Relaxed structures: F-43m SiC(110) on R-3m B6As(10-11)

2 cells of SiC(110) on 1 of B6As(10-11), with [1-1-2] along [1-10-1]; the film is strained by −0.3% and −0.4% in the plane and +0.2% along its normal. The learned potential PET-MAD placed the film on the substrate, for up to three pairs of terminations. DFT then relaxed up to 6 Å on each side of the interface, with the rest of the substrate held and the rest of the film rigid, and the same atoms of each slab alone.

The strained slab of F-43m SiC(110) alone (24 C and 24 Si atoms), relaxed in r2SCAN+rVV10:
48
Lattice="5.3108 0 0 1.773 5.0061 0 0 0 30.24" pbc="T T F"
C 4.782 0.339 6.651
C 3.013 2.842 6.65
Si 3.201 1.098 6.883
Si 1.432 3.601 6.883
Si 0.376 0.977 8.131
Si 3.918 3.48 8.131
C 2.129 0.339 8.173
C 5.671 2.843 8.173
C 4.813 0.359 9.723
Si 3.04 0.983 9.74
C 3.044 2.862 9.723
Si 1.271 3.486 9.74
C 2.149 0.351 11.269
Si 0.377 0.976 11.264
C 5.691 2.854 11.268
Si 3.919 3.479 11.264
C 4.808 0.353 12.808
Si 3.036 0.978 12.809
C 3.039 2.856 12.808
Si 1.267 3.481 12.809
C 2.152 0.353 14.35
Si 0.381 0.978 14.35
C 5.694 2.856 14.35
Si 3.922 3.481 14.35
C 4.808 0.353 15.891
Si 3.036 0.978 15.891
C 3.039 2.856 15.891
Si 1.267 3.481 15.891
C 2.152 0.353 17.432
Si 0.381 0.978 17.432
C 5.694 2.856 17.432
Si 3.922 3.481 17.432
C 4.804 0.351 18.968
Si 3.034 0.976 18.972
C 3.036 2.854 18.968
Si 1.265 3.479 18.972
C 2.156 0.355 20.515
Si 0.384 0.979 20.488
C 5.698 2.858 20.515
Si 3.926 3.482 20.488
C 4.788 0.338 22.058
Si 3.036 0.976 22.097
C 3.019 2.841 22.058
Si 1.268 3.479 22.097
Si 0.565 1.105 23.334
Si 4.107 3.607 23.334
C 2.127 0.329 23.575
C 5.668 2.832 23.575
